Relaxed structures from a DFT study of these cases:
- the reaction ZnCl2* + DME(g) → ZnCl2(DME)* (DME = 1,2-dimethoxyethane) at a top Zn atom (originally bonded to 3 O) on bare wurtzite ZnO(10-10)
- the reaction ZnCl2(DME)* + 2 H* (on O) → Zn vacancy holding 2 H + ZnCl2(DME)(g) (DME = 1,2-dimethoxyethane) at a top Zn atom (originally bonded to 3 O) on bare wurtzite ZnO(10-10)
- the reaction Zn* + 2 HCl(g) + DME(g) → Zn vacancy holding 2 H + ZnCl2(DME)(g) (DME = 1,2-dimethoxyethane) at a top Zn atom (originally bonded to 3 O) on bare wurtzite ZnO(10-10)
- the etch reaction ZnO(s) + 2 HCl(g) + DME(g) → ZnCl2(DME)(g) + H2O(g) (DME = 1,2-dimethoxyethane) of bulk ZnO (P63mc)
- a top Zn atom (originally bonded to 3 O) carrying 2 Cl (the surface has 2 H on its O atoms) on bare wurtzite ZnO(10-10)
- a top Zn atom (originally bonded to 3 O) carrying 2 Cl and 1 DME (the surface has 2 H on its O atoms; DME = 1,2-dimethoxyethane) on bare wurtzite ZnO(10-10)

They can include metastable forms and reference structures, such as a clean host or a free molecule. Learned potentials proposed many of the starting structures, and made any amorphous part.

A slab (C4Cl2H12O66Zn64), relaxed in r2SCAN+rVV10 with the first 64 atoms held:
148
Lattice="12.232 0 0 -5.4269 10.9622 0 0 0 30" pbc="T T F"
O 2.527 0.332 6
O 8.643 0.332 6
O 4.228 3.072 6
O 10.344 3.072 6
O -0.187 5.813 6
O 5.929 5.813 6
O 1.514 8.554 6
O 7.63 8.554 6
Zn 0.992 1.289 6.344
Zn 7.108 1.289 6.344
Zn 2.693 4.03 6.344
Zn 8.809 4.03 6.344
Zn -1.722 6.77 6.344
Zn 4.394 6.77 6.344
Zn -0.02 9.511 6.344
Zn 6.096 9.511 6.344
Zn 3.892 1.382 6.815
Zn 10.008 1.382 6.815
Zn -0.522 4.123 6.815
Zn 5.593 4.123 6.815
Zn 1.179 6.863 6.815
Zn 7.295 6.863 6.815
Zn -3.236 9.604 6.815
Zn 2.88 9.604 6.815
O 5.562 0.35 6.964
O 11.678 0.35 6.964
O 1.147 3.091 6.964
O 7.263 3.091 6.964
O 2.848 5.832 6.964
O 8.964 5.832 6.964
O -1.566 8.572 6.964
O 4.55 8.572 6.964
O 3.349 1.715 8.765
O 9.465 1.715 8.765
O -1.066 4.455 8.765
O 5.05 4.455 8.765
O 0.635 7.196 8.765
O 6.751 7.196 8.765
O -3.779 9.936 8.765
O 2.336 9.936 8.765
Zn 6.102 0.01 8.878
Zn 12.218 0.01 8.878
Zn 1.687 2.75 8.878
Zn 7.803 2.75 8.878
Zn 3.389 5.491 8.878
Zn 9.505 5.491 8.878
Zn -1.026 8.231 8.878
Zn 5.09 8.231 8.878
Zn 3.021 0.02 9.675
Zn 9.136 0.02 9.675
Zn 4.722 2.76 9.675
Zn 10.838 2.76 9.675
Zn 0.307 5.501 9.675
Zn 6.423 5.501 9.675
Zn 2.008 8.242 9.675
Zn 8.124 8.242 9.675
O 0.285 1.722 9.758
O 6.401 1.722 9.758
O 1.986 4.463 9.758
O 8.102 4.463 9.758
O -2.428 7.203 9.758
O 3.688 7.203 9.758
O -0.727 9.944 9.758
O 5.389 9.944 9.758
O 7.584 8.574 11.522
O 2.494 0.356 11.56
O 8.588 0.369 11.555
Zn 0.81 1.385 11.64
Zn 6.896 1.397 11.638
O 4.213 3.062 11.612
O 10.324 3.099 11.566
Zn 2.535 4.118 11.637
Zn 8.64 4.125 11.619
O -0.207 5.819 11.557
O 5.906 5.836 11.559
Zn -1.88 6.85 11.609
Zn 4.238 6.892 11.646
O 1.481 8.56 11.559
Zn -0.179 9.619 11.636
Zn 5.917 9.611 11.646
Zn 10.005 1.379 12.423
Zn -3.22 9.574 12.364
Zn 2.872 9.61 12.433
Zn 3.858 1.351 12.533
O 7.244 3.111 12.54
Zn -0.496 4.125 12.47
Zn 5.574 4.171 12.5
O 2.872 5.815 12.544
O 8.959 5.822 12.522
Zn 1.195 6.836 12.456
Zn 7.286 6.898 12.498
O -1.567 8.549 12.51
O 5.545 0.347 12.568
O 11.663 0.353 12.562
O 1.158 3.074 12.556
O 4.534 8.59 12.563
O -3.83 9.858 14.244
O 9.434 1.747 14.345
O 0.628 7.208 14.333
O 6.861 7.285 14.324
O 2.288 9.963 14.338
Zn 7.712 2.671 14.395
O -1.095 4.49 14.358
Zn -2.72 5.631 14.378
Zn -1.072 8.259 14.411
Zn 6.018 0.009 14.526
Zn 12.176 0.011 14.519
O 3.305 1.581 14.476
Zn 1.692 2.744 14.498
O 5.115 4.478 14.453
Zn 3.38 5.491 14.493
Zn 5.189 8.238 14.516
H -4.105 8.962 14.532
Zn -1.217 2.672 14.905
Zn 2.208 8.134 14.897
Zn 3.839 10.885 14.938
Zn 4.808 2.659 14.997
Zn 0.414 5.455 15.157
Zn 6.449 5.678 15.222
O 0.299 1.708 15.313
O 6.382 1.72 15.344
O 2.004 4.444 15.286
O 8.107 4.451 15.261
O 3.748 7.196 15.289
O -0.733 9.888 15.331
O 5.369 9.961 15.334
O -2.319 7.162 15.392
Zn -2.388 10.779 15.36
H 8.293 4.368 16.204
H -0.415 7.817 16.719
Zn -3.361 7.703 16.817
O -0.025 5.882 17.19
Cl -3.43 9.939 17.348
Cl 7.02 6.458 17.424
H 0.748 4.049 17.624
C -0.024 7.263 17.57
H 1.008 7.59 17.764
C 0.68 5.025 18.1
H 1.691 5.404 18.27
O -2.207 7.161 18.626
C -0.845 7.571 18.794
H 0.133 4.949 19.042
H -0.803 8.655 18.957
H 8.279 7.034 19.669
H -0.453 7.073 19.688
C -2.946 7.407 19.829
H -2.974 8.479 20.042
H -2.477 6.872 20.66

A slab (C4Cl2H12O66Zn64), relaxed in r2SCAN+rVV10 with the first 64 atoms held:
148
Lattice="12.232 0 0 -5.4269 10.9622 0 0 0 30" pbc="T T F"
O 2.527 0.332 6
O 8.643 0.332 6
O 4.228 3.072 6
O 10.344 3.072 6
O -0.187 5.813 6
O 5.929 5.813 6
O 1.514 8.554 6
O 7.63 8.554 6
Zn 0.992 1.289 6.344
Zn 7.108 1.289 6.344
Zn 2.693 4.03 6.344
Zn 8.809 4.03 6.344
Zn -1.722 6.77 6.344
Zn 4.394 6.77 6.344
Zn -0.02 9.511 6.344
Zn 6.096 9.511 6.344
Zn 3.892 1.382 6.815
Zn 10.008 1.382 6.815
Zn -0.522 4.123 6.815
Zn 5.593 4.123 6.815
Zn 1.179 6.863 6.815
Zn 7.295 6.863 6.815
Zn -3.236 9.604 6.815
Zn 2.88 9.604 6.815
O 5.562 0.35 6.964
O 11.678 0.35 6.964
O 1.147 3.091 6.964
O 7.263 3.091 6.964
O 2.848 5.832 6.964
O 8.964 5.832 6.964
O -1.566 8.572 6.964
O 4.55 8.572 6.964
O 3.349 1.715 8.765
O 9.465 1.715 8.765
O -1.066 4.455 8.765
O 5.05 4.455 8.765
O 0.635 7.196 8.765
O 6.751 7.196 8.765
O -3.779 9.936 8.765
O 2.336 9.936 8.765
Zn 6.102 0.01 8.878
Zn 12.218 0.01 8.878
Zn 1.687 2.75 8.878
Zn 7.803 2.75 8.878
Zn 3.389 5.491 8.878
Zn 9.505 5.491 8.878
Zn -1.026 8.231 8.878
Zn 5.09 8.231 8.878
Zn 3.021 0.02 9.675
Zn 9.136 0.02 9.675
Zn 4.722 2.76 9.675
Zn 10.838 2.76 9.675
Zn 0.307 5.501 9.675
Zn 6.423 5.501 9.675
Zn 2.008 8.242 9.675
Zn 8.124 8.242 9.675
O 0.285 1.722 9.758
O 6.401 1.722 9.758
O 1.986 4.463 9.758
O 8.102 4.463 9.758
O -2.428 7.203 9.758
O 3.688 7.203 9.758
O -0.727 9.944 9.758
O 5.389 9.944 9.758
O 7.587 8.575 11.524
O 2.494 0.348 11.561
O 8.585 0.364 11.555
Zn 0.813 1.38 11.64
Zn 6.895 1.392 11.635
O 4.212 3.064 11.61
O 10.322 3.101 11.566
Zn 2.534 4.119 11.637
Zn 8.637 4.125 11.615
O -0.207 5.822 11.557
O 5.905 5.839 11.56
Zn -1.875 6.862 11.613
Zn 4.237 6.895 11.644
O 1.481 8.561 11.557
Zn -0.187 9.61 11.648
Zn 5.921 9.612 11.647
Zn 10.001 1.378 12.415
Zn -3.199 9.56 12.365
Zn 2.871 9.606 12.437
Zn 3.859 1.35 12.528
O 7.241 3.11 12.529
Zn -0.495 4.126 12.461
Zn 5.574 4.172 12.498
O 2.872 5.818 12.541
O 8.951 5.829 12.506
Zn 1.193 6.842 12.458
Zn 7.276 6.905 12.504
O 5.545 0.347 12.564
O 11.659 0.356 12.558
O 1.155 3.074 12.551
O -1.552 8.536 12.551
O 4.537 8.589 12.568
O -3.847 9.857 14.226
O 9.427 1.745 14.337
Zn -2.732 5.637 14.346
O 0.647 7.2 14.34
O 6.866 7.287 14.34
O 2.281 9.957 14.34
Zn 7.702 2.665 14.38
O -1.099 4.495 14.353
Zn 6.012 0.011 14.525
Zn 12.167 0.012 14.514
O 3.301 1.59 14.465
Zn 1.689 2.747 14.494
O 5.125 4.481 14.455
Zn 3.393 5.495 14.479
Zn -1.044 8.24 14.495
Zn 5.188 8.24 14.523
H -4.125 8.964 14.523
Zn -1.222 2.67 14.881
Zn 2.213 8.134 14.921
Zn 3.829 10.885 14.936
Zn 4.803 2.661 14.995
Zn 0.431 5.442 15.137
O 8.107 4.443 15.241
Zn 6.453 5.681 15.237
O 0.291 1.712 15.304
O 6.379 1.723 15.342
O 2.024 4.442 15.279
O 3.754 7.19 15.304
O -0.754 9.914 15.321
O 5.36 9.965 15.332
Zn -2.41 10.786 15.335
O -2.306 7.119 15.421
H 8.263 4.35 16.188
H -1.896 5.249 16.834
Zn -3.341 7.721 16.824
O -0.005 5.809 17.182
Cl -3.531 9.946 17.286
H 1.995 6.038 17.482
Cl 7.097 6.382 17.467
C -1.193 5.184 17.665
H -0.99 4.129 17.897
C 1.142 5.641 18.029
H 1.313 4.579 18.227
O -2.158 7.187 18.621
C -1.79 5.834 18.886
H 1.004 6.194 18.96
H 9.553 5.258 19.179
H -2.825 8.86 19.571
H -1.09 5.827 19.729
C -2.624 7.822 19.818
H -3.537 7.336 20.174
H -1.848 7.763 20.586

A slab (C4Cl2H12O66Zn64), relaxed in r2SCAN+rVV10 with the first 64 atoms held:
148
Lattice="12.232 0 0 -5.4269 10.9622 0 0 0 30" pbc="T T F"
O 2.527 0.332 6
O 8.643 0.332 6
O 4.228 3.072 6
O 10.344 3.072 6
O -0.187 5.813 6
O 5.929 5.813 6
O 1.514 8.554 6
O 7.63 8.554 6
Zn 0.992 1.289 6.344
Zn 7.108 1.289 6.344
Zn 2.693 4.03 6.344
Zn 8.809 4.03 6.344
Zn -1.722 6.77 6.344
Zn 4.394 6.77 6.344
Zn -0.02 9.511 6.344
Zn 6.096 9.511 6.344
Zn 3.892 1.382 6.815
Zn 10.008 1.382 6.815
Zn -0.522 4.123 6.815
Zn 5.593 4.123 6.815
Zn 1.179 6.863 6.815
Zn 7.295 6.863 6.815
Zn -3.236 9.604 6.815
Zn 2.88 9.604 6.815
O 5.562 0.35 6.964
O 11.678 0.35 6.964
O 1.147 3.091 6.964
O 7.263 3.091 6.964
O 2.848 5.832 6.964
O 8.964 5.832 6.964
O -1.566 8.572 6.964
O 4.55 8.572 6.964
O 3.349 1.715 8.765
O 9.465 1.715 8.765
O -1.066 4.455 8.765
O 5.05 4.455 8.765
O 0.635 7.196 8.765
O 6.751 7.196 8.765
O -3.779 9.936 8.765
O 2.336 9.936 8.765
Zn 6.102 0.01 8.878
Zn 12.218 0.01 8.878
Zn 1.687 2.75 8.878
Zn 7.803 2.75 8.878
Zn 3.389 5.491 8.878
Zn 9.505 5.491 8.878
Zn -1.026 8.231 8.878
Zn 5.09 8.231 8.878
Zn 3.021 0.02 9.675
Zn 9.136 0.02 9.675
Zn 4.722 2.76 9.675
Zn 10.838 2.76 9.675
Zn 0.307 5.501 9.675
Zn 6.423 5.501 9.675
Zn 2.008 8.242 9.675
Zn 8.124 8.242 9.675
O 0.285 1.722 9.758
O 6.401 1.722 9.758
O 1.986 4.463 9.758
O 8.102 4.463 9.758
O -2.428 7.203 9.758
O 3.688 7.203 9.758
O -0.727 9.944 9.758
O 5.389 9.944 9.758
O 7.579 8.568 11.523
O 2.482 0.364 11.562
O 8.586 0.364 11.559
Zn 0.807 1.402 11.633
Zn 6.892 1.417 11.649
O 4.217 3.074 11.614
O 10.331 3.111 11.562
Zn 8.63 4.142 11.64
O -0.196 5.815 11.551
O 5.912 5.841 11.562
Zn -1.875 6.837 11.612
Zn 4.239 6.869 11.638
O 1.478 8.548 11.557
Zn -0.18 9.613 11.626
Zn 5.921 9.591 11.626
Zn 2.538 4.124 11.65
Zn -3.214 9.569 12.341
Zn 9.977 1.415 12.414
Zn 2.853 9.607 12.41
O 5.534 0.342 12.541
O 11.632 0.345 12.547
Zn 3.854 1.366 12.533
O 7.255 3.099 12.545
Zn -0.499 4.136 12.485
Zn 5.597 4.172 12.527
O 8.988 5.828 12.53
Zn 1.195 6.823 12.458
Zn 7.323 6.873 12.51
O -1.571 8.554 12.487
O 1.159 3.07 12.578
O 2.879 5.821 12.576
O 4.523 8.598 12.568
O -3.846 9.862 14.228
O 0.585 7.206 14.316
O 6.832 7.297 14.314
O 2.291 9.929 14.337
Zn 0.017 0.093 14.395
O 9.469 1.753 14.352
O -1.07 4.512 14.358
Zn 5.119 8.068 14.411
Zn -1.12 8.251 14.391
Zn 5.999 0.008 14.482
O 3.314 1.596 14.484
Zn 1.696 2.756 14.53
Zn 7.749 2.829 14.495
O 5.115 4.499 14.463
Zn 3.398 5.48 14.543
Zn 9.449 5.561 14.471
H -4.126 8.962 14.508
Zn 9.137 0.012 14.912
Zn 2.13 8.111 14.913
Zn -1.231 2.736 14.96
Zn 4.862 2.667 14.98
Zn 0.406 5.472 15.183
Zn 6.628 5.608 15.249
O 0.27 1.705 15.336
O 6.425 1.689 15.277
O 1.992 4.456 15.321
O 8.138 4.474 15.308
O 3.688 7.228 15.341
O -0.731 9.88 15.304
O 5.346 9.97 15.319
O -2.367 7.193 15.364
Zn -2.373 10.792 15.362
H 5.591 9.817 16.241
H -0.482 7.872 16.703
Zn -3.42 7.678 16.793
O -0.005 5.963 17.202
Cl -3.459 9.986 17.311
Cl 6.809 6.807 17.4
C -0.078 7.345 17.566
H 0.861 4.182 17.667
H 0.933 7.724 17.773
C 0.693 5.143 18.148
H 1.663 5.587 18.391
O -2.269 7.154 18.59
C -0.931 7.625 18.776
H -0.938 8.712 18.934
H 0.092 5.017 19.051
H 8.229 6.876 19.62
H -0.529 7.149 19.677
C -3.023 7.309 19.798
H -3.122 8.37 20.048
H -2.519 6.78 20.612

A slab (C4Cl2H12O66Zn64), relaxed in r2SCAN+rVV10 with the first 64 atoms held:
148
Lattice="12.232 0 0 -5.4269 10.9622 0 0 0 30" pbc="T T F"
O 2.527 0.332 6
O 8.643 0.332 6
O 4.228 3.072 6
O 10.344 3.072 6
O -0.187 5.813 6
O 5.929 5.813 6
O 1.514 8.554 6
O 7.63 8.554 6
Zn 0.992 1.289 6.344
Zn 7.108 1.289 6.344
Zn 2.693 4.03 6.344
Zn 8.809 4.03 6.344
Zn -1.722 6.77 6.344
Zn 4.394 6.77 6.344
Zn -0.02 9.511 6.344
Zn 6.096 9.511 6.344
Zn 3.892 1.382 6.815
Zn 10.008 1.382 6.815
Zn -0.522 4.123 6.815
Zn 5.593 4.123 6.815
Zn 1.179 6.863 6.815
Zn 7.295 6.863 6.815
Zn -3.236 9.604 6.815
Zn 2.88 9.604 6.815
O 5.562 0.35 6.964
O 11.678 0.35 6.964
O 1.147 3.091 6.964
O 7.263 3.091 6.964
O 2.848 5.832 6.964
O 8.964 5.832 6.964
O -1.566 8.572 6.964
O 4.55 8.572 6.964
O 3.349 1.715 8.765
O 9.465 1.715 8.765
O -1.066 4.455 8.765
O 5.05 4.455 8.765
O 0.635 7.196 8.765
O 6.751 7.196 8.765
O -3.779 9.936 8.765
O 2.336 9.936 8.765
Zn 6.102 0.01 8.878
Zn 12.218 0.01 8.878
Zn 1.687 2.75 8.878
Zn 7.803 2.75 8.878
Zn 3.389 5.491 8.878
Zn 9.505 5.491 8.878
Zn -1.026 8.231 8.878
Zn 5.09 8.231 8.878
Zn 3.021 0.02 9.675
Zn 9.136 0.02 9.675
Zn 4.722 2.76 9.675
Zn 10.838 2.76 9.675
Zn 0.307 5.501 9.675
Zn 6.423 5.501 9.675
Zn 2.008 8.242 9.675
Zn 8.124 8.242 9.675
O 0.285 1.722 9.758
O 6.401 1.722 9.758
O 1.986 4.463 9.758
O 8.102 4.463 9.758
O -2.428 7.203 9.758
O 3.688 7.203 9.758
O -0.727 9.944 9.758
O 5.389 9.944 9.758
O 5.897 5.872 11.549
O 2.539 0.334 11.583
O 8.598 0.334 11.554
Zn 6.904 1.341 11.601
Zn 0.869 1.372 11.625
O 4.163 3.074 11.551
O 10.333 3.081 11.561
Zn 8.679 4.145 11.583
O -0.22 5.83 11.563
Zn -1.903 6.874 11.638
Zn 4.205 6.883 11.648
O 7.621 8.549 11.557
O 1.494 8.572 11.594
Zn -0.191 9.627 11.647
Zn 5.952 9.571 11.617
Zn 2.503 4.145 11.652
Zn 10.059 1.324 12.371
O 7.203 3.123 12.36
Zn 5.522 4.169 12.412
O 11.708 0.309 12.53
Zn 3.89 1.402 12.528
Zn -0.493 4.122 12.459
O 8.949 5.807 12.54
Zn 1.143 6.862 12.508
Zn 7.287 6.891 12.547
O -1.546 8.556 12.548
Zn -3.248 9.571 12.525
Zn 2.889 9.612 12.501
O 5.568 0.352 12.61
O 1.155 3.06 12.576
O 2.826 5.844 12.571
O 4.562 8.586 12.58
Zn 7.836 2.701 14.092
O 9.496 1.691 14.242
O 5.019 4.435 14.302
O -1.116 4.465 14.332
Zn 0.125 0.016 14.396
Zn 9.433 5.458 14.419
O 6.787 7.118 14.412
O 0.567 7.187 14.433
Zn 5.145 8.094 14.434
O -3.725 9.933 14.366
O 2.374 9.966 14.418
Zn 6.109 0.046 14.543
O 3.434 1.753 14.473
Zn 1.712 2.751 14.522
Zn 3.346 5.484 14.53
Zn -1.082 8.293 14.481
Zn -1.22 2.652 14.911
Zn 6.519 5.383 15.031
Zn 2.135 8.142 14.973
Zn -2.244 10.863 14.998
H -3.341 7.7 15.111
Zn 0.344 5.42 15.229
O -2.516 7.197 15.233
Zn 9.132 0.091 15.281
O 0.298 1.687 15.32
O 6.579 1.798 15.293
Zn 4.889 2.753 15.259
O 8.088 4.274 15.3
O 1.951 4.461 15.334
O 3.696 7.213 15.318
O 5.376 9.957 15.315
O -0.662 9.943 15.37
H 5.672 9.811 16.221
Zn 7.616 2.938 16.729
H 8.929 5.692 16.87
H 0.607 3.484 17.157
O -0.623 5.115 17.179
Cl 8.899 1.09 17.384
Cl 5.582 3.804 17.428
H -1.427 6.924 17.675
C -0.136 3.922 17.822
C 9.261 5.509 17.886
H -0.955 3.219 17.987
C -1.504 5.886 18.009
O 8.953 4.135 18.155
H 8.684 6.156 18.56
H 0.336 4.186 18.773
H -1.14 5.82 19.04
C 8.896 3.829 19.546
H 8.672 2.768 19.632
H 9.857 4.032 20.027
H 8.11 4.416 20.03

A slab (C4Cl2H12O66Zn64), relaxed in r2SCAN+rVV10 with the first 64 atoms held:
148
Lattice="12.232 0 0 -5.4269 10.9622 0 0 0 30" pbc="T T F"
O 2.527 0.332 6
O 8.643 0.332 6
O 4.228 3.072 6
O 10.344 3.072 6
O -0.187 5.813 6
O 5.929 5.813 6
O 1.514 8.554 6
O 7.63 8.554 6
Zn 0.992 1.289 6.344
Zn 7.108 1.289 6.344
Zn 2.693 4.03 6.344
Zn 8.809 4.03 6.344
Zn -1.722 6.77 6.344
Zn 4.394 6.77 6.344
Zn -0.02 9.511 6.344
Zn 6.096 9.511 6.344
Zn 3.892 1.382 6.815
Zn 10.008 1.382 6.815
Zn -0.522 4.123 6.815
Zn 5.593 4.123 6.815
Zn 1.179 6.863 6.815
Zn 7.295 6.863 6.815
Zn -3.236 9.604 6.815
Zn 2.88 9.604 6.815
O 5.562 0.35 6.964
O 11.678 0.35 6.964
O 1.147 3.091 6.964
O 7.263 3.091 6.964
O 2.848 5.832 6.964
O 8.964 5.832 6.964
O -1.566 8.572 6.964
O 4.55 8.572 6.964
O 3.349 1.715 8.765
O 9.465 1.715 8.765
O -1.066 4.455 8.765
O 5.05 4.455 8.765
O 0.635 7.196 8.765
O 6.751 7.196 8.765
O -3.779 9.936 8.765
O 2.336 9.936 8.765
Zn 6.102 0.01 8.878
Zn 12.218 0.01 8.878
Zn 1.687 2.75 8.878
Zn 7.803 2.75 8.878
Zn 3.389 5.491 8.878
Zn 9.505 5.491 8.878
Zn -1.026 8.231 8.878
Zn 5.09 8.231 8.878
Zn 3.021 0.02 9.675
Zn 9.136 0.02 9.675
Zn 4.722 2.76 9.675
Zn 10.838 2.76 9.675
Zn 0.307 5.501 9.675
Zn 6.423 5.501 9.675
Zn 2.008 8.242 9.675
Zn 8.124 8.242 9.675
O 0.285 1.722 9.758
O 6.401 1.722 9.758
O 1.986 4.463 9.758
O 8.102 4.463 9.758
O -2.428 7.203 9.758
O 3.688 7.203 9.758
O -0.727 9.944 9.758
O 5.389 9.944 9.758
O 5.897 5.873 11.548
O 2.538 0.334 11.583
O 8.598 0.334 11.554
Zn 6.905 1.341 11.601
Zn 0.869 1.372 11.626
O 4.162 3.074 11.551
O 10.333 3.081 11.56
Zn 8.679 4.145 11.583
O -0.22 5.83 11.563
Zn -1.903 6.874 11.639
Zn 4.206 6.883 11.648
O 7.621 8.548 11.558
O 1.493 8.572 11.594
Zn -0.191 9.627 11.647
Zn 5.952 9.57 11.617
Zn 2.503 4.145 11.652
Zn 10.058 1.324 12.371
O 7.204 3.122 12.359
Zn 5.523 4.17 12.411
O 11.708 0.309 12.53
Zn 3.889 1.402 12.526
Zn -0.494 4.122 12.458
O 8.949 5.808 12.539
Zn 1.143 6.862 12.508
Zn 7.286 6.891 12.55
O -1.545 8.557 12.549
Zn -3.248 9.57 12.526
Zn 2.889 9.612 12.502
O 5.568 0.353 12.61
O 1.155 3.06 12.575
O 2.825 5.845 12.569
O 4.562 8.586 12.581
Zn 7.834 2.702 14.093
O 9.495 1.691 14.242
O 5.02 4.435 14.299
O -1.116 4.466 14.33
Zn 0.124 0.016 14.396
Zn 9.432 5.458 14.419
O 6.786 7.115 14.415
O 0.568 7.186 14.434
Zn 5.146 8.094 14.434
O -3.726 9.933 14.366
O 2.373 9.967 14.419
Zn 6.109 0.047 14.544
O 3.433 1.752 14.472
Zn 1.711 2.751 14.521
Zn 3.347 5.484 14.528
Zn -1.082 8.294 14.482
Zn -1.222 2.653 14.911
Zn 6.515 5.382 15.041
Zn 2.135 8.142 14.974
Zn -2.244 10.862 14.998
H -3.34 7.701 15.113
Zn 0.346 5.418 15.228
O -2.515 7.197 15.233
Zn 9.131 0.092 15.283
O 0.297 1.688 15.319
O 6.577 1.8 15.294
Zn 4.887 2.753 15.255
O 8.089 4.275 15.301
O 1.954 4.46 15.334
O 3.696 7.213 15.319
O 5.376 9.958 15.315
O -0.662 9.944 15.371
H 5.671 9.814 16.222
Zn 7.619 2.941 16.729
H 8.94 5.692 16.872
H 0.608 3.471 17.157
O -0.62 5.103 17.178
Cl 8.897 1.092 17.386
Cl 5.59 3.825 17.419
H -1.41 6.916 17.681
C -0.114 3.924 17.833
C 9.27 5.509 17.889
H -0.927 3.225 18.037
C -1.494 5.878 18.012
O 8.959 4.135 18.158
H 8.694 6.159 18.56
H 0.386 4.209 18.764
H -1.129 5.808 19.042
C 8.89 3.835 19.549
H 8.668 2.773 19.636
H 9.845 4.041 20.039
H 8.098 4.421 20.025

A slab (C4Cl2H12O66Zn64), relaxed in r2SCAN+rVV10 with the first 64 atoms held:
148
Lattice="12.232 0 0 -5.4269 10.9622 0 0 0 30" pbc="T T F"
O 2.527 0.332 6
O 8.643 0.332 6
O 4.228 3.072 6
O 10.344 3.072 6
O -0.187 5.813 6
O 5.929 5.813 6
O 1.514 8.554 6
O 7.63 8.554 6
Zn 0.992 1.289 6.344
Zn 7.108 1.289 6.344
Zn 2.693 4.03 6.344
Zn 8.809 4.03 6.344
Zn -1.722 6.77 6.344
Zn 4.394 6.77 6.344
Zn -0.02 9.511 6.344
Zn 6.096 9.511 6.344
Zn 3.892 1.382 6.815
Zn 10.008 1.382 6.815
Zn -0.522 4.123 6.815
Zn 5.593 4.123 6.815
Zn 1.179 6.863 6.815
Zn 7.295 6.863 6.815
Zn -3.236 9.604 6.815
Zn 2.88 9.604 6.815
O 5.562 0.35 6.964
O 11.678 0.35 6.964
O 1.147 3.091 6.964
O 7.263 3.091 6.964
O 2.848 5.832 6.964
O 8.964 5.832 6.964
O -1.566 8.572 6.964
O 4.55 8.572 6.964
O 3.349 1.715 8.765
O 9.465 1.715 8.765
O -1.066 4.455 8.765
O 5.05 4.455 8.765
O 0.635 7.196 8.765
O 6.751 7.196 8.765
O -3.779 9.936 8.765
O 2.336 9.936 8.765
Zn 6.102 0.01 8.878
Zn 12.218 0.01 8.878
Zn 1.687 2.75 8.878
Zn 7.803 2.75 8.878
Zn 3.389 5.491 8.878
Zn 9.505 5.491 8.878
Zn -1.026 8.231 8.878
Zn 5.09 8.231 8.878
Zn 3.021 0.02 9.675
Zn 9.136 0.02 9.675
Zn 4.722 2.76 9.675
Zn 10.838 2.76 9.675
Zn 0.307 5.501 9.675
Zn 6.423 5.501 9.675
Zn 2.008 8.242 9.675
Zn 8.124 8.242 9.675
O 0.285 1.722 9.758
O 6.401 1.722 9.758
O 1.986 4.463 9.758
O 8.102 4.463 9.758
O -2.428 7.203 9.758
O 3.688 7.203 9.758
O -0.727 9.944 9.758
O 5.389 9.944 9.758
O 8.601 0.35 11.548
O 2.529 0.335 11.577
Zn 0.865 1.381 11.631
Zn 6.906 1.354 11.606
O 4.185 3.096 11.569
O 10.327 3.081 11.561
Zn 8.671 4.147 11.584
O -0.227 5.818 11.569
O 5.902 5.856 11.556
Zn -1.917 6.864 11.644
Zn 4.226 6.881 11.639
O 7.623 8.539 11.555
O 1.495 8.59 11.577
Zn -0.207 9.618 11.647
Zn 5.961 9.57 11.613
Zn 2.507 4.131 11.651
Zn 10.057 1.325 12.385
O 7.209 3.128 12.368
Zn 1.163 6.875 12.44
O 11.709 0.309 12.53
Zn 3.895 1.401 12.502
Zn -0.52 4.11 12.463
Zn 5.54 4.18 12.492
O -1.56 8.547 12.549
Zn -3.258 9.571 12.526
Zn 2.895 9.628 12.484
O 5.563 0.345 12.58
O 1.142 3.073 12.591
O 2.835 5.841 12.557
O 8.96 5.788 12.574
Zn 7.291 6.876 12.554
O 4.558 8.591 12.563
Zn 7.852 2.75 14.111
O 9.506 1.714 14.246
Zn 0.121 0.009 14.396
O 3.428 1.725 14.432
O -1.121 4.473 14.396
O 5.094 4.456 14.408
O 6.789 7.146 14.392
O 0.568 7.203 14.364
Zn 5.153 8.117 14.413
O -3.73 9.924 14.37
O 2.374 9.984 14.391
Zn 6.091 0.035 14.509
Zn 1.725 2.716 14.545
Zn 9.384 5.433 14.474
Zn 3.416 5.487 14.488
Zn -1.121 8.257 14.488
Zn 0.484 5.38 14.93
Zn 2.122 8.168 14.925
Zn -1.214 2.639 14.96
Zn -2.238 10.844 14.995
H -3.366 7.681 15.126
O 6.569 1.785 15.211
Zn 6.547 5.48 15.235
Zn 9.103 0.12 15.288
O 0.307 1.675 15.329
Zn 4.841 2.726 15.283
O 2.023 4.45 15.311
O -2.547 7.174 15.275
O 3.679 7.233 15.273
O -0.659 9.912 15.341
O 5.356 9.974 15.309
O 8.061 4.243 15.395
H 5.653 9.845 16.217
Zn 7.405 2.835 16.754
H 9.074 5.422 17.069
H 4.379 6.193 17.134
O 6.408 6.002 17.33
Cl 8.857 1.061 17.389
Cl 5.194 3.05 17.59
C 5.153 6.463 17.847
H 7.871 7.39 17.849
H 5.164 7.553 17.95
C 8.643 5.418 18.065
C 7.502 6.403 18.158
O 8.261 4.061 18.316
H -2.818 5.712 18.788
H 4.968 5.993 18.816
H 7.133 6.478 19.186
C 7.841 3.801 19.655
H 7.758 2.72 19.751
H 6.869 4.253 19.861
H 8.592 4.176 20.356

A molecule (C4Cl2H10O2Zn), relaxed in r2SCAN+rVV10:
19
C4Cl2H10O2Zn
Zn 1.315 -1.04 0.402
Cl 3.064 -0.239 -0.524
Cl 0.564 -2.616 1.629
O -0.278 -0.827 -1.059
C -0.881 -2.039 -1.524
C -1.235 0.106 -0.557
C -0.466 1.272 -0.003
O 0.327 0.774 1.075
C 1.174 1.779 1.645
H -0.076 -2.666 -1.899
H -1.39 -2.549 -0.703
H -1.581 -1.81 -2.33
H -1.834 -0.369 0.23
H -1.893 0.432 -1.369
H 0.186 1.704 -0.771
H -1.152 2.04 0.368
H 1.881 2.147 0.899
H 1.715 1.305 2.46
H 0.559 2.595 2.031
